Relaxed structures: amorphous SiO2/HfO2 with an oxide layer of 75% Cs and 25% La

Each slab has the added oxide between SiO2 below and HfO2 above. Learned potentials melted, quenched and relaxed it. DFT then relaxed only its middle, for up to 12 steps.

A slab (Cs6Hf24La2O102Si24), relaxed in r2SCAN:
158
Lattice="10.5 0 0 0 10.5 0 0 0 30" pbc="T T F"
O 3.835 1.949 5.125
O 5.42 7.312 5.124
O 4.566 9.791 5.207
O 7.179 9.641 5.286
O 4.214 4.76 5.372
O 2.009 0.063 5.559
O 0.617 8.298 5.616
O 9.753 10.49 5.617
O 2.869 7.014 5.663
Si 5.799 8.831 5.69
Si 3.579 0.453 5.768
O 0.619 5.64 5.751
Si 4.319 6.324 5.867
O 7.817 1.751 5.975
Si 3.627 3.347 5.971
Si 8.202 0.136 6.097
O 2.006 3.444 6.149
Si 0.658 9.84 6.113
Si 1.352 7.005 6.212
O 9.778 3.491 6.259
Si 0.667 4.243 6.581
Si 8.435 2.931 6.959
O 3.978 0.544 7.346
O 5.976 8.555 7.283
O 4.425 3.103 7.367
O 7.401 4.099 7.482
O 4.625 6.351 7.47
O 0.725 9.852 7.722
O 8.092 10.269 7.692
O 1.272 7.04 7.845
Si 4.677 1.736 8.205
O 0.771 4.534 8.18
O 8.822 2.155 8.326
Si 5.634 7.336 8.296
O 6.238 1.427 8.529
Si 1.323 8.567 8.581
Si 7.788 0.97 8.74
O 6.863 6.361 8.746
O 2.901 8.905 8.803
Si 7.347 4.846 8.921
O 8.839 5.079 9.464
O 3.92 1.757 9.589
Si 1.364 4.613 9.733
O 5.105 7.897 9.69
O 2.644 3.811 10.134
O 6.532 4.029 10.065
O 0.692 8.494 10.083
Si 3.828 8.783 10.11
O 7.996 0.338 10.215
O 1.653 6.165 10.235
O 4.411 10.101 10.786
O 0.218 4.27 10.91
O 1.983 0.653 11.046
Si 3.599 1.034 10.975
Si 9.333 5.071 11
Si 1.528 7.495 11.097
O 3.053 8.026 11.305
O 9.89 1.615 11.442
Si 8.366 1.103 11.603
O 9.394 6.609 11.582
Si 6.816 3.737 11.679
O 7.176 2.152 11.858
Cs 6.853 8.203 11.88
O 8.299 4.366 12.005
Si 0.835 1.153 12.097
O 4.104 1.758 12.276
La 3.321 3.988 12.427
O 5.708 4.346 12.619
O 1.036 7.413 12.628
O 8.306 0.108 12.884
O 1.416 2.312 12.999
O 0.414 10.351 13.025
Si 10.02 6.999 13.068
O 9.277 8.353 13.583
Si 9.53 9.95 13.796
O 2.355 4.7 14.242
O 9.891 5.879 14.163
Cs 3.196 10.177 14.345
La 0.303 3.714 14.552
O 9.392 10.372 15.31
Cs 6.621 1.442 15.441
Cs 7.415 5.713 15.766
O 8.796 3.253 15.887
Cs 1.216 6.909 16.466
O 1.394 10.084 16.477
O 0.861 3.373 16.695
O 3.84 0.908 16.86
Cs 3.659 3.801 16.962
Hf 10.102 10.093 17.303
O 8.88 8.395 17.403
Hf 9.701 3.042 17.597
O 8.639 1.085 17.815
Hf 2.574 0.284 18.085
O 9.396 5.024 18.14
O 0.716 1.322 18.446
O 6.722 6.175 18.652
O 0.816 9.123 18.694
O 6.387 9.243 18.811
O 6.055 2.009 18.861
O 1.522 5.619 18.97
Hf 7.925 7.779 18.979
Hf 7.323 0.458 19.213
O 3.652 9.648 19.373
O 3.045 1.915 19.719
O 9.889 3.16 19.791
Hf 10.275 5.203 19.85
O 8.794 9.681 19.915
O 4.2 4.4 19.998
O 9.447 7.083 20.092
Hf 1.055 2.076 20.297
Hf 5.838 5.66 20.329
O 4.23 7.035 20.257
Hf 4.976 2.435 20.398
Hf 5.065 8.959 20.422
Hf 2.688 5.738 20.517
Hf 0.117 8.881 20.467
O 6.12 0.394 20.921
O 6.652 7.486 20.933
O 1.06 0.217 20.987
O 6.47 3.838 20.972
O 1.475 4.042 21.003
O 1.427 7.318 21.021
O 5.197 2.121 22.602
O 10.451 2.105 22.603
O 5.2 5.611 22.602
O 10.455 5.608 22.604
O 5.199 9.108 22.594
O 10.448 9.114 22.597
O 2.476 2.115 22.801
O 7.725 2.114 22.796
O 2.478 5.612 22.797
O 7.73 5.609 22.791
O 2.475 9.113 22.79
O 7.722 9.11 22.801
Hf 1.36 0.362 23.083
Hf 6.613 0.362 23.083
Hf 1.363 3.863 23.089
Hf 6.609 3.863 23.086
Hf 1.363 7.363 23.081
Hf 6.612 7.357 23.083
Hf 3.946 2.114 24.187
Hf 9.197 2.11 24.185
Hf 3.948 5.613 24.187
Hf 9.196 5.608 24.184
Hf 3.946 9.112 24.178
Hf 9.199 9.109 24.182
O 5.239 0.364 24.55
O 2.799 0.361 24.609
O 8.05 0.363 24.61
O 10.49 0.357 24.557
O 2.799 3.866 24.618
O 5.24 3.865 24.561
O 8.048 3.863 24.613
O 10.489 3.858 24.559
O 2.799 7.366 24.608
O 5.24 7.363 24.554
O 8.05 7.355 24.61
O 10.49 7.365 24.551

A slab (Cs6Hf24La2O102Si24), relaxed in r2SCAN:
158
Lattice="10.5 0 0 0 10.5 0 0 0 30" pbc="T T F"
O 3.696 0.195 5.153
O 1.957 2.213 5.19
O 0.95 10.071 5.239
O 6.264 9.827 5.353
O 7.103 7.134 5.526
O 8.821 9.131 5.536
Si 2.177 0.62 5.613
O 6.562 4.452 5.621
O 9.173 5.46 5.617
O 1.336 4.87 5.707
O 0.394 7.495 5.868
Si 5.102 0.3 6.009
O 3.919 3.954 5.965
Si 7.304 8.705 5.981
Si 10.387 9.056 6.024
O 5.554 1.892 6.129
Si 2.313 3.588 6.057
Si 7.601 5.665 6.063
Si 0.138 5.901 6.217
Si 5.445 3.518 6.423
O 2.238 0.575 7.221
O 4.855 10.169 7.493
O 2.057 3.175 7.604
O 6.982 8.707 7.594
O 10.259 9.547 7.566
O 7.612 5.646 7.685
O 0.058 5.784 7.832
O 5.776 3.847 8.013
Si 1.889 1.726 8.289
O 4.657 7.613 8.399
Si 5.565 8.991 8.359
O 0.335 1.472 8.685
Si 6.919 4.729 8.817
Si 10.296 10.442 8.895
O 7.762 3.401 9.291
Si 10.381 5.656 9.412
O 2.871 1.51 9.545
O 8.799 10.492 9.559
O 10.181 4.068 9.654
O 3.547 5.645 9.709
Si 4.123 7.14 9.894
O 5.925 9.445 9.857
O 9.12 6.473 10.033
O 0.763 9.832 10.043
O 6.756 5.551 10.21
O 1.118 6.117 10.317
Si 8.927 3.427 10.394
O 3.066 8.247 10.465
O 1.998 3.656 10.6
Si 2.367 5.209 10.8
Si 2.641 2.222 10.999
Si 8.593 0.539 11.073
O 9.157 2.039 11.123
Si 8.108 5.935 11.195
O 5.155 7.06 11.166
Si 5.853 9.971 11.38
O 7.037 0.585 11.52
O 8.505 4.394 11.633
Si 0.755 10.396 11.565
O 1.413 1.367 11.715
O 4.269 10.268 11.651
O 3.934 2.425 11.873
Si 3.206 9.031 11.886
O 9.694 10.325 12.071
O 2.929 5.454 12.256
O 1.735 9.439 12.419
La 4.952 4.374 12.454
O 6.279 8.911 12.538
O 8.075 6.712 12.557
Si 5.325 7.593 12.714
O 3.838 8.165 13.096
O 5.8 6.437 13.662
Cs 10.155 2.754 14.084
O 4.649 4.031 14.529
Hf 7.768 6.286 14.693
Cs 1.171 7.876 14.983
O 9.105 5.075 15.216
O 8.394 7.859 15.652
Cs 6.569 0.393 15.883
Si 4.864 4.944 15.869
O 4.076 6.378 15.937
Cs 3.021 1.428 15.971
O 6.495 5.229 15.961
O 8.881 2.059 16.489
O 0.672 10.317 16.798
O 3.214 9.127 16.927
O 4.228 4.012 17.014
Cs 1.211 4.868 17.343
Hf 4.399 7.574 17.509
O 6.214 8.43 17.492
La 8.056 3.991 17.621
Hf 8.228 8.182 17.62
Hf 9.861 0.872 17.87
O 8.372 10.116 18.107
Hf 1.727 9.273 18.383
O 10.288 8.045 18.539
O 3.011 2.238 18.718
O 6.242 2.876 18.682
O 5.18 6.046 18.694
O 8.041 6.513 18.664
O 2.687 7.382 18.696
O 9.769 2.734 18.79
Hf 4.235 3.79 19.021
O 0.81 0.384 19.32
O 2.718 4.821 19.737
O 3.132 9.919 19.683
O 10.371 5.157 19.826
Hf 9.848 6.957 20.224
Cs 6.142 9.946 20.238
Hf 2.584 1.192 20.344
O 7.811 4.501 20.339
Hf 6.473 6.142 20.35
Hf 2.968 6.546 20.544
Hf 9.867 3.403 20.628
Hf 6.486 2.928 20.67
O 5.263 4.543 20.721
O 4.558 2.081 20.904
O 4.777 7.32 21.026
O 1.177 7.416 21.014
O 8.048 7.428 21.039
O 8.27 2.136 21.097
O 1.084 2.455 21.077
O 2.894 0.834 22.701
O 6.399 0.834 22.701
O 9.898 0.833 22.702
O 2.902 6.085 22.701
O 6.404 6.084 22.697
O 9.899 6.083 22.7
O 2.903 3.361 22.901
O 6.405 3.362 22.898
O 9.902 3.362 22.899
O 2.902 8.613 22.895
O 6.401 8.612 22.892
O 9.902 8.611 22.895
Hf 1.151 2.25 23.186
Hf 8.152 2.249 23.187
Hf 4.654 2.251 23.185
Hf 1.152 7.5 23.182
Hf 4.651 7.5 23.18
Hf 8.151 7.5 23.18
Hf 2.903 4.835 24.287
Hf 6.405 4.839 24.285
Hf 9.902 4.835 24.287
Hf 2.9 10.087 24.285
Hf 6.4 10.084 24.284
Hf 9.9 10.086 24.285
O 1.149 0.881 24.659
O 4.649 0.882 24.657
O 8.15 0.882 24.662
O 1.151 3.689 24.715
O 4.655 3.692 24.712
O 8.153 3.693 24.712
O 1.153 6.131 24.655
O 4.654 6.132 24.654
O 8.152 6.135 24.658
O 1.151 8.94 24.707
O 4.652 8.94 24.708
O 8.149 8.941 24.704

A slab (Cs6Hf24La2O102Si24), relaxed in r2SCAN:
158
Lattice="10.5 0 0 0 10.5 0 0 0 30" pbc="T T F"
O 8.274 3.358 5.148
O 6.327 1.685 5.229
O 5.627 4.313 5.463
O 10.084 5.055 5.557
O 4.597 10.316 5.589
O 1.891 0.118 5.688
Si 6.782 3.162 5.72
O 0.167 2.249 5.862
Si 9.652 3.538 6.004
O 1.067 7.062 6.01
O 9.02 7.674 6.029
O 9.786 10.264 5.989
O 7.184 9.766 6.091
Si 5.993 0.391 6.157
O 3.271 8.268 6.229
O 3.303 5.57 6.304
Si 3.222 9.884 6.309
Si 0.534 0.724 6.392
Si 10.114 6.482 6.367
Si 8.67 9.215 6.52
Si 4.653 4.762 6.729
Si 2.508 6.942 6.721
O 6.888 3.154 7.348
O 4.352 3.371 7.565
O 9.363 3.619 7.587
O 5.704 0.952 7.681
O 5.41 5.811 7.695
O 3.261 10.345 7.862
O 0.81 0.624 8.021
O 9.987 6.098 7.959
O 8.748 9.251 8.141
Si 5.638 2.513 8.154
O 2.224 7.022 8.314
Si 9.175 4.836 8.626
O 6.569 7.898 8.639
Si 2.168 0.381 8.911
O 7.698 5.417 8.89
Si 6.348 6.304 8.895
Si 7.813 8.688 9.393
O 5.829 2.697 9.707
Si 2.052 7.876 9.666
O 1.934 9.495 9.721
O 2.386 1.688 9.809
O 9.772 4.306 10
O 0.6 7.401 10.091
Cs 9.15 1.463 10.254
O 5.56 6.145 10.334
O 7.217 9.874 10.31
O 8.632 7.744 10.493
O 3.161 7.267 10.632
O 5.069 0.618 11.081
Si 5.411 2.222 11.238
Si 2.428 2.525 11.236
O 1.52 3.87 11.185
Si 4.595 7.078 11.304
Si 10.043 7.376 11.255
O 5.344 8.477 11.414
O 3.95 2.943 11.53
Si 10.46 4.333 11.5
Si 6.069 9.917 11.554
O 10.183 5.912 11.939
O 6.536 2.619 12.241
O 2.585 9.382 12.322
O 1.851 1.495 12.36
O 10.465 8.425 12.431
O 9.798 3.402 12.556
Cs 7.358 5.393 12.799
O 4.319 6.41 12.771
O 6.638 10.123 13.003
Si 2.506 0.271 13.239
Si 1.393 8.661 13.194
O 1.963 7.278 13.825
O 3.749 0.691 14.075
Cs 8.852 1.144 14.083
O 1.228 10.027 14.123
Si 3.561 6.876 14.19
Cs 5.153 3.204 14.732
O 4.295 8.102 14.855
Cs 0.407 4.908 15.23
O 3.525 5.633 15.241
La 5.569 9.899 15.189
O 7.98 5.052 15.47
O 7.722 8.993 15.483
O 4.773 1.068 16.77
Cs 1.319 0.521 16.926
O 8.249 0.756 17.059
Hf 7.863 5.474 17.253
Hf 3.941 5.78 17.27
Hf 8.201 9.211 17.289
O 5.893 5.896 17.61
O 8.93 7.182 17.581
O 2.722 7.232 17.678
O 3.448 3.928 17.805
O 8.934 3.876 17.947
O 6.427 9.056 18.096
O 6.268 3.169 18.293
Hf 4.579 2.074 18.355
Hf 7.98 2.057 18.516
O 9.864 9.313 18.712
O 2.607 9.567 19.015
O 2.667 1.986 19.153
O 9.833 1.877 19.274
O 0.469 5.64 19.336
Hf 9.684 7.27 19.539
O 3.7 5.798 19.59
Hf 2.727 7.684 19.611
O 4.896 0.603 19.78
O 8.37 5.749 19.778
O 7.666 0.518 19.877
Hf 2.696 4.009 19.886
Hf 9.731 4.062 19.925
La 6.129 4.986 20.034
Hf 6.218 9.549 20.003
Hf 9.696 0.074 20.25
Hf 2.815 0.383 20.382
O 7.93 3.224 20.53
O 4.437 3.28 20.531
O 0.929 7.973 20.545
O 4.535 8.324 20.517
O 8.04 8.393 20.527
O 0.99 3.356 20.645
O 0.964 0.544 20.867
O 2.729 4.363 22.188
O 6.23 4.367 22.189
O 9.721 4.368 22.19
O 2.728 9.612 22.183
O 6.229 9.616 22.185
O 9.72 9.617 22.185
O 2.732 1.837 22.379
O 6.233 1.839 22.385
O 9.731 1.84 22.383
O 2.731 7.086 22.381
O 6.231 7.089 22.385
O 9.73 7.089 22.383
Hf 0.982 2.952 22.671
Hf 4.482 2.953 22.67
Hf 7.981 2.957 22.674
Hf 0.982 8.201 22.667
Hf 4.483 8.201 22.668
Hf 7.981 8.206 22.671
Hf 2.732 0.365 23.766
Hf 6.232 0.366 23.77
Hf 9.73 0.367 23.769
Hf 2.731 5.616 23.771
Hf 6.232 5.617 23.774
Hf 9.73 5.618 23.774
O 0.98 4.322 24.142
O 4.481 4.321 24.144
O 0.979 9.571 24.136
O 4.481 9.571 24.139
O 7.979 9.573 24.146
O 0.983 1.512 24.195
O 4.481 1.512 24.196
O 7.982 1.514 24.197
O 7.979 4.324 24.152
O 0.982 6.764 24.196
O 4.481 6.764 24.198
O 7.982 6.765 24.199

A slab (Cs6Hf24La2O102Si24), relaxed in r2SCAN:
158
Lattice="10.5 0 0 0 10.5 0 0 0 31" pbc="T T F"
O 10.432 10.447 5.442
O 2.629 0.649 5.543
O 0.204 5.222 5.54
O 7.85 9.579 5.565
O 0.784 2.546 5.72
O 2.8 4.302 5.659
O 8.093 5.905 5.731
O 5.471 4.987 5.771
O 6.049 7.687 5.924
O 9.876 7.841 5.893
O 5.212 10.276 5.939
Si 1.084 0.961 6.023
Si 1.238 4.073 6.121
Si 9.383 9.387 6.135
Si 6.55 6.152 6.238
Si 9.622 6.257 6.24
O 4.524 2.376 6.255
Si 6.425 9.243 6.323
Si 4.026 0.804 6.411
Si 4.257 4.004 6.354
O 1.032 0.646 7.611
O 1.184 4.244 7.733
O 9.28 9.691 7.74
O 6.723 6.075 7.832
O 3.598 0.367 7.944
O 4.113 4.438 7.912
O 9.85 6.064 7.859
O 6.734 9.429 7.925
Si 2.177 0.593 8.733
Si 8.024 10.09 8.688
O 7.815 1.216 8.779
Si 0.467 5.274 8.753
O 5.628 2.714 9.058
Si 4.765 4.049 9.334
Si 6.068 6.688 9.28
O 1.431 6.364 9.404
O 4.647 7.655 9.392
O 2.35 9.608 9.518
O 2.022 1.811 9.73
Si 6.794 1.933 9.846
O 10.381 4.337 9.94
O 5.583 5.293 9.956
O 7.312 7.224 10.223
Si 3.446 8.568 10.21
O 8.317 9.552 10.183
O 3.636 3.741 10.438
O 5.988 0.773 10.621
O 10.069 7.697 10.727
O 7.5 2.996 10.831
Si 1.009 6.953 10.869
Si 2.767 2.522 11
Si 8.495 8.142 10.992
O 2.408 7.719 11.198
O 4.337 9.379 11.27
Si 0.289 4.198 11.513
Si 4.875 0.333 11.697
O 3.591 1.347 11.733
O 1.537 3.181 11.819
O 0.771 5.712 11.911
O 9.544 3.585 12.287
Si 8.036 3.005 12.383
O 8.3 8.229 12.58
O 7.989 1.419 12.776
Cs 5.72 6.414 12.845
O 5.621 0.087 13.084
Cs 0.312 0.783 13.284
O 4.68 3.338 13.544
O 7.223 3.843 13.462
Si 6.965 0.652 13.82
Cs 2.757 5.268 14.137
Si 8.277 8.379 14.353
Si 5.945 3.288 14.469
O 7.787 9.969 14.476
O 6.448 1.73 14.874
O 7.16 7.401 14.881
O 0.158 3.03 15.137
O 9.713 8.363 15.062
O 5.972 4.003 15.891
Hf 0.457 4.426 16.431
O 9.299 5.685 16.372
Cs 0.973 0.516 16.624
O 2.562 4.196 16.609
O 1.272 6.445 16.629
O 4.506 6.371 16.825
Cs 5.008 9.347 16.876
La 6.877 5.973 17.066
Hf 9.944 7.483 17.056
Cs 8.363 2.039 17.237
La 4.373 2.87 17.741
Hf 2.894 5.983 17.742
O 8.096 8.114 17.733
O 3.027 1.089 18.129
O 0.694 8.698 18.05
O 5.905 1.135 18.316
O 0.342 3.852 18.26
O 8.033 4.584 18.539
O 2.869 7.534 19.144
O 3.023 4.477 19.169
O 9.753 6.88 19.195
O 6.045 7.425 19.211
O 0.469 0.99 19.378
O 5.778 3.968 19.592
Hf 8.027 7.873 19.776
Hf 0.847 7.991 19.898
Hf 2.575 0.786 19.985
Hf 0.756 4.165 20.136
O 4.229 9.923 20.15
Hf 5.832 0.793 20.22
Hf 7.728 4.056 20.305
O 4.23 2.049 20.445
Hf 4.541 7.869 20.375
O 9.464 9.306 20.352
O 7.64 1.749 20.51
Hf 9.573 0.869 20.639
O 9.584 3.182 20.565
O 1.884 2.643 20.829
Hf 4.24 4.207 20.78
O 1.242 6.048 20.759
O 6.914 9.543 20.78
O 1.694 9.594 20.888
O 7.681 6.055 21.04
O 4.124 6.101 21.113
O 5.492 7.947 22.285
O 0.197 0.847 22.399
O 5.61 4.299 22.436
O 0.467 4.279 22.512
O 0.366 7.799 22.542
O 2.843 7.822 22.549
O 5.655 0.856 22.606
O 2.92 4.36 22.608
O 2.86 0.704 22.695
Hf 2.02 2.567 22.836
Hf 6.847 9.517 22.842
O 8.115 4.06 22.898
Hf 1.813 6.022 22.855
Hf 1.731 9.518 22.919
Hf 7.056 5.887 23.026
O 8.091 7.912 23.069
O 8.166 0.428 23.494
Hf 6.967 2.365 23.984
Hf 4.33 7.795 23.963
Hf 9.694 4.246 24.082
Hf 4.449 4.495 24.117
Hf 9.752 7.587 24.12
Hf 4.382 0.608 24.216
Hf 9.927 0.908 24.215
O 3.606 2.572 24.287
O 0.691 2.571 24.362
O 0.5 5.998 24.424
O 5.678 6.324 24.4
O 5.625 9.331 24.412
O 8.56 5.938 24.543
O 3.187 6.112 24.453
O 3.075 9.455 24.525
O 0.098 9.483 24.568
O 8.777 2.518 24.924
O 6.138 3.851 24.904
O 5.908 1.299 25.224

A slab (Cs6Hf24La2O102Si24), relaxed in r2SCAN:
158
Lattice="10.5 0 0 0 10.5 0 0 0 30" pbc="T T F"
O 8.019 7.15 5.09
O 6.321 9.27 5.195
O 5.318 6.712 5.341
O 8.17 0.663 5.545
O 4.869 4.063 5.482
O 5.598 1.404 5.717
O 0.346 6.641 5.737
Si 6.573 7.713 5.668
O 3.066 2.214 5.895
Si 6.651 0.181 5.982
O 2.818 5.676 5.988
O 0.367 1.914 6.133
Si 4.449 5.534 6.082
Si 9.285 6.987 6.128
Si 4.62 2.615 6.215
O 8.524 3.012 6.314
Si 9.27 1.555 6.41
O 1.88 10.378 6.46
Si 1.857 1.486 6.692
Si 1.638 6.504 6.739
O 9.398 8.479 6.781
O 8.886 5.684 7.011
O 2.342 7.92 7.059
O 6.735 7.722 7.287
Si 8.494 4.187 7.427
O 6.513 10.289 7.58
O 9.37 0.597 7.733
O 4.791 5.529 7.678
Si 1.972 9.331 7.694
O 4.869 2.918 7.816
Si 9.541 9.507 8.037
O 7.057 4.287 8.127
O 1.124 5.967 8.205
O 2.27 1.735 8.28
Si 6.81 8.898 8.397
O 9.59 3.572 8.455
Si 5.484 4.293 8.472
O 0.569 9.319 8.53
O 3.149 9.835 8.685
O 8.318 9.001 9.029
O 5.633 8.813 9.49
Si 2.901 1.457 9.775
Si 1.132 6.002 9.847
Si 4.285 9.666 9.828
O 4.41 0.768 10.026
O 5.277 4.489 10.039
Si 9.695 3.607 10.084
O 7.568 1.144 10.356
O 0.042 4.933 10.381
O 2.654 5.727 10.415
O 3.265 2.887 10.468
O 1.837 0.688 10.709
O 10.449 2.354 10.665
O 0.653 7.331 10.652
O 8.205 3.7 10.835
O 3.628 8.918 11.033
Si 4.531 3.58 11.158
Si 7.347 2.416 11.367
O 9.832 10.482 11.427
Si 8.248 0.227 11.599
Si 0.532 1.131 11.607
O 5.792 2.741 11.779
Cs 7.238 6.795 11.868
Si 2.982 5.774 12.031
O 7.369 9.575 12.18
Si 0.643 7.28 12.323
O 3.923 4.482 12.364
O 3.86 7.017 12.593
Si 3.295 8.579 12.558
O 7.973 1.602 12.66
O 1.528 5.887 12.726
O 1.68 8.488 12.786
O 0.806 1.444 13.11
O 9.783 7.282 13.074
O 3.986 9.531 13.588
La 6 0.137 14.059
Cs 9.96 9.631 14.738
Cs 10.304 5.061 15.241
O 6.961 9.043 15.309
Cs 2.262 1.922 15.461
Cs 4.94 4.398 15.664
O 5.298 1.28 15.758
Cs 3.358 8.263 16.175
O 2.251 5.724 16.575
O 5.964 6.578 17.028
Hf 7.226 8.126 16.983
O 8.865 7.003 17.134
La 5.624 0.875 18.025
O 8 9.826 18.205
O 7.752 2.146 18.312
O 3.481 2.088 18.381
O 0.307 4.64 18.429
O 5.871 8.711 18.431
O 0.458 1.972 18.494
O 4.072 4.676 18.518
Hf 2.184 5.71 18.47
O 3.59 9.996 18.459
O 0.406 9.992 18.564
O 7.432 5.076 18.774
Hf 9.325 6.005 18.843
Hf 9.23 0.904 18.901
Hf 5.502 6.084 18.986
Hf 2.096 0.768 19.081
O 0.754 7.103 19.089
O 3.593 7.133 19.065
O 5.69 2.318 19.935
Hf 7.407 3.418 20.013
O 8.893 7.604 19.989
Hf 4.155 8.806 20.003
Hf 3.919 3.3 20.05
Hf 0.422 3.384 20.104
Hf 0.228 8.716 20.084
Hf 7.273 8.888 20.082
O 9.171 2.255 20.404
O 2.147 4.672 20.42
O 5.834 7.443 20.471
O 2.147 9.7 20.538
O 9.111 10.087 20.545
O 2.128 2.097 20.553
O 5.615 4.717 20.578
O 9.281 4.776 20.558
O 5.691 10.133 20.562
O 0.412 3.592 22.207
O 3.907 3.594 22.21
O 7.417 3.596 22.21
O 0.407 8.844 22.202
O 3.917 8.845 22.203
O 7.412 8.846 22.203
O 0.416 0.872 22.391
O 3.91 0.873 22.396
O 7.413 0.872 22.396
O 0.413 6.118 22.4
O 3.912 6.12 22.398
O 7.41 6.121 22.398
Hf 2.162 5.001 22.693
Hf 5.661 5.004 22.69
Hf 9.162 5.002 22.693
Hf 2.162 10.254 22.681
Hf 5.662 10.255 22.684
Hf 9.164 10.253 22.683
Hf 0.415 2.336 23.789
Hf 3.911 2.337 23.791
Hf 7.415 2.337 23.789
Hf 0.412 7.587 23.787
Hf 3.913 7.589 23.787
Hf 7.412 7.592 23.788
O 2.16 8.878 24.149
O 2.162 1.184 24.216
O 5.662 1.19 24.212
O 9.166 1.187 24.209
O 2.158 3.628 24.166
O 5.662 3.631 24.161
O 9.167 3.63 24.167
O 2.164 6.438 24.219
O 5.661 6.441 24.216
O 9.16 6.44 24.215
O 5.664 8.884 24.159
O 9.161 8.882 24.158

A slab (Cs6Hf24La2O102Si24), relaxed in r2SCAN:
158
Lattice="10.5 0 0 0 10.5 0 0 0 30" pbc="T T F"
O 5.676 0.878 5.017
O 5.989 3.707 5.149
O 4.788 8.552 5.232
O 7.83 5.786 5.424
O 5.156 6.067 5.779
Si 5.198 10.013 5.836
Si 5.959 2.256 5.899
Si 6.423 5.077 5.925
O -0.001 6.681 5.872
O 2.629 6.923 5.911
Si 4.192 7.309 6.139
O 2.158 2.069 6.293
O 1.403 4.589 6.288
Si 8.938 6.659 6.279
O 8.448 8.192 6.272
O 8.978 0.225 6.507
O 7.445 2.252 6.522
O 3.774 10.405 6.505
Si 1.363 6.176 6.611
O 10.113 2.678 6.815
O 6.44 9.789 6.857
O 4.737 2.256 6.999
Si 1.163 3.161 6.975
Si 3.377 1.341 7.089
Si 8.837 1.728 7.119
Si 8.029 9.513 7.065
O 6.666 4.734 7.519
O 4.245 7.67 7.736
O 8.926 6.031 7.789
O 1.363 6.406 8.239
O 6.693 7.176 8.36
O 1.645 3.34 8.53
Si 7.486 5.762 8.473
O 2.813 1.052 8.586
O 8.643 1.626 8.727
O 8.263 9.516 8.675
Si 5.213 7.354 8.977
Si 2.337 2.259 9.571
O 6.136 2.074 9.812
Si 1.289 6.514 9.826
O 7.561 5.141 9.886
O 5.222 8.637 10.039
Si 7.714 1.785 10.07
O 4.741 6.325 10.167
O 1.974 7.964 10.158
Si 8.632 9.534 10.244
O 3.619 2.86 10.365
O 10.186 9.928 10.549
O 1.236 1.667 10.605
O 10.33 6.416 10.616
O 7.819 0.339 10.838
Si 5.099 2.547 11.029
O 1.937 5.481 10.984
O 8.178 8.154 10.965
O 8.2 2.989 11.101
Si 7.346 4.391 11.272
Si 4.88 7.589 11.255
Si 0.658 0.389 11.445
O 5.804 3.975 11.556
Si 2.137 8.392 11.722
O 1.933 9.97 11.879
Si 0.677 5.973 12.017
O 5.027 1.548 12.249
O 3.653 8.014 12.187
O 7.859 5.565 12.282
Si 7.742 7.233 12.28
O 6.094 7.449 12.283
O 1.165 7.459 12.633
O 0.018 0.99 12.782
O 0.196 5.151 13.251
La 6.418 10.286 13.254
Cs 2.195 2.93 13.608
O 8.262 7.863 13.606
O 8.346 0.686 14.206
Si 9.931 0.421 14.27
O 10.445 9.441 14.527
Cs 8.528 3.695 14.889
O 5.371 9.739 14.862
La 10.155 7.266 15.126
Cs 5.455 6.784 15.159
O 0.148 1.367 15.415
O 8.395 6.427 16.281
Cs 2.868 9.978 16.255
O 1.002 7.803 16.917
Cs 7.715 9.811 16.879
Cs 4.646 3.014 17.187
O 0.848 3.417 17.278
Hf 10.425 1.681 17.431
O 8.562 2.157 17.39
O 6.072 7.396 17.688
Hf 7.905 6.447 18.214
O 0.1 10.42 18.597
O 6.711 4.666 18.679
O 9.209 4.866 18.695
O 9.285 7.816 18.748
Hf 0.688 8.191 18.796
O 2.897 1.189 18.93
Hf 0.56 4.317 19.04
O 3.095 8.72 18.979
O 2.769 4.225 19.066
O 6.115 9.864 19.127
Hf 8.024 3.016 19.249
O 6.217 2.178 19.303
Hf 5.186 8.106 19.308
O 10.164 2.458 19.462
O 1.199 6.341 19.601
O 6.913 6.982 20.116
O 4.452 6.425 20.223
Hf 2.943 2.568 20.395
Hf 2.901 10.181 20.422
O 8.234 1.026 20.526
Hf 10.228 0.577 20.555
Hf 6.18 0.657 20.558
Hf 6.175 5.196 20.565
Hf 2.767 5.564 20.617
O 0.989 9.248 20.831
O 4.302 1.238 21.048
O 1.473 1.297 21.034
O 7.79 3.943 21.037
O 1.344 3.957 21.008
O 4.413 4.01 21.058
O 4.59 9.166 21.091
O 2.806 5.168 22.669
O 6.304 5.171 22.669
O 9.797 5.172 22.669
O 2.805 10.418 22.67
O 6.305 10.422 22.67
O 9.798 10.423 22.671
O 2.81 2.642 22.861
O 6.31 2.645 22.866
O 9.809 2.647 22.867
O 2.811 7.893 22.862
O 6.311 7.896 22.867
O 9.808 7.897 22.867
Hf 1.06 3.759 23.153
Hf 4.56 3.76 23.153
Hf 8.058 3.762 23.156
Hf 1.06 9.009 23.154
Hf 4.561 9.009 23.155
Hf 8.058 9.012 23.158
Hf 2.81 1.173 24.253
Hf 6.31 1.174 24.256
Hf 9.809 1.176 24.256
Hf 2.81 6.422 24.252
Hf 6.31 6.423 24.255
Hf 9.809 6.425 24.255
O 1.056 5.13 24.621
O 4.559 5.129 24.625
O 8.055 5.132 24.628
O 1.056 10.38 24.623
O 4.56 10.38 24.626
O 8.055 10.383 24.631
O 1.062 2.321 24.68
O 4.558 2.321 24.68
O 8.061 2.324 24.682
O 1.062 7.57 24.679
O 4.559 7.571 24.681
O 8.061 7.574 24.682
